Relaxed surfaces of SrSiAs2 (I-42d)

Miller indices refer to the conventional cell with roughly a = 7.0 Å, c = 8.4 Å. A slab's termination, or an adsorbate's site, needn't be the most stable one. Unless it was free, the lattice is the bulk crystal's, which may come from another functional.

A (102) slab (24 As, 12 Si and 12 Sr atoms), relaxed in r2SCAN with the first 16 atoms held:
48
Lattice="7.0972 0 0 0 16.336 0 0 0 24.7899" pbc="T T F"
As 5.323 6.578 11.213
As 4.709 1.96 11.517
Sr 0 4.002 11.517
Si 0 8.086 11.517
As 5.937 10.128 11.517
Si 0 12.17 11.517
Sr 0 16.254 11.517
As 5.323 13.679 11.82
As 1.774 11.662 12.969
Si 3.549 0.919 13.273
Sr 3.549 5.003 13.273
As 1.161 7.045 13.273
Sr 3.549 9.087 13.273
Si 3.549 13.171 13.273
As 2.388 15.213 13.273
As 1.774 2.428 13.577
As 4.71 12.741 7.661
As 4.527 8.349 7.837
As 5.798 16.161 7.933
Sr 6.743 10.428 8.295
As 5.539 3.542 8.398
Sr 6.877 6.363 8.384
Si 6.37 13.981 8.386
Si 6.898 1.724 8.573
As 1.906 1.419 9.31
Si 3.666 7.144 9.592
As 1.067 13.156 9.623
Si 3.597 3.066 9.712
Sr 3.512 15.159 9.721
As 2.44 5.091 9.817
As 1.69 8.519 9.915
Sr 3.448 11.026 9.859
As 5.239 0.486 14.875
Sr 6.996 14.316 14.931
As 5.989 3.914 14.973
Si 0.048 5.939 15.078
Sr 7.061 10.182 15.069
Si 0.117 1.861 15.198
As 4.616 12.185 15.167
As 5.455 7.586 15.48
Si 3.349 7.281 16.217
Sr 3.329 2.642 16.405
As 1.991 5.463 16.392
Si 2.821 11.36 16.404
Sr 3.194 14.913 16.495
As 2.249 9.181 16.857
As 0.978 0.656 16.952
As 1.161 12.6 17.129

A (101) slab (24 As, 12 Si and 12 Sr atoms), relaxed in r2SCAN with the first 20 atoms held:
48
Lattice="7.0972 0 0 0 10.7588 0 0 0 31.4019" pbc="T T F"
Sr 3.549 0.698 13.034
Sr 0 6.077 13.034
As 4.709 4.147 13.701
As 1.161 9.526 13.701
Sr 0 2.217 14.367
Sr 3.549 7.596 14.367
As 1.774 5.261 15.495
As 5.323 10.641 15.495
Si 3.549 3.736 15.701
Si 0 9.116 15.701
As 2.388 1.806 16.368
As 5.937 7.185 16.368
Si 0 5.255 17.034
Si 3.549 10.635 17.034
As 5.323 3.73 17.24
As 1.774 9.11 17.24
Sr 0 1.395 18.368
Sr 3.549 6.775 18.368
As 1.161 4.845 19.035
As 4.709 10.224 19.035
As 0.593 3.138 8.065
As 4.726 8.642 8.104
Sr 6.821 0.18 8.278
Sr 7.079 6.667 9.015
Sr 3.268 2.203 9.322
As 5.243 4.555 10.133
As 1.965 10.011 10.145
Si 3.774 8.398 10.177
Si 7.083 3.022 10.282
As 5.935 1.132 11.159
As 2.421 6.659 11.151
Si 0.081 9.92 11.648
Si 3.519 4.671 11.742
As 1.72 3.131 11.944
As 5.371 8.428 11.912
Sr 3.473 2.834 19.523
Sr 7.086 8.366 19.808
As 1.824 0.394 20.748
As 5.48 5.974 20.977
Si 3.651 9.639 21.036
Si 0.081 4.339 21.064
As 5.913 2.405 21.406
As 2.332 7.81 21.656
Si 3.397 5.829 21.832
Si 7.039 0.561 22.201
As 2.032 4.105 22.464
As 5.419 9.692 22.686
Sr 3.462 1.426 23.175

A (101) slab (24 As, 12 Si and 12 Sr atoms), relaxed in r2SCAN with the first 20 atoms held:
48
Lattice="7.0972 0 0 0 10.7588 0 0 0 31.4019" pbc="T T F"
Sr 3.549 0.698 13.034
Sr 0 6.077 13.034
As 4.709 4.147 13.701
As 1.161 9.526 13.701
Sr 0 2.217 14.367
Sr 3.549 7.596 14.367
As 1.774 5.261 15.495
As 5.323 10.641 15.495
Si 3.549 3.736 15.701
Si 0 9.116 15.701
As 2.388 1.806 16.368
As 5.937 7.185 16.368
Si 0 5.255 17.034
Si 3.549 10.635 17.034
As 5.323 3.73 17.24
As 1.774 9.11 17.24
Sr 0 1.395 18.368
Sr 3.549 6.775 18.368
As 1.161 4.845 19.035
As 4.709 10.224 19.035
As 0.6 3.137 8.07
As 4.763 8.607 8.125
Sr 6.827 0.172 8.286
Sr 0.021 6.588 8.976
Sr 3.27 2.194 9.329
As 5.24 4.542 10.134
As 1.976 10.012 10.146
Si 3.771 8.394 10.185
Si 7.081 3.016 10.288
As 5.939 1.125 11.16
As 2.422 6.657 11.158
Si 0.085 9.917 11.646
Si 3.514 4.668 11.74
As 1.72 3.126 11.947
As 5.376 8.427 11.915
Sr 3.474 2.835 19.522
Sr 7.084 8.365 19.805
As 1.831 0.4 20.752
As 5.481 5.974 20.977
Si 3.651 9.64 21.037
Si 0.082 4.339 21.065
As 5.913 2.407 21.415
As 2.332 7.809 21.646
Si 3.397 5.828 21.827
Si 7.041 0.56 22.202
As 2.035 4.104 22.463
As 5.422 9.693 22.686
Sr 3.462 1.423 23.179
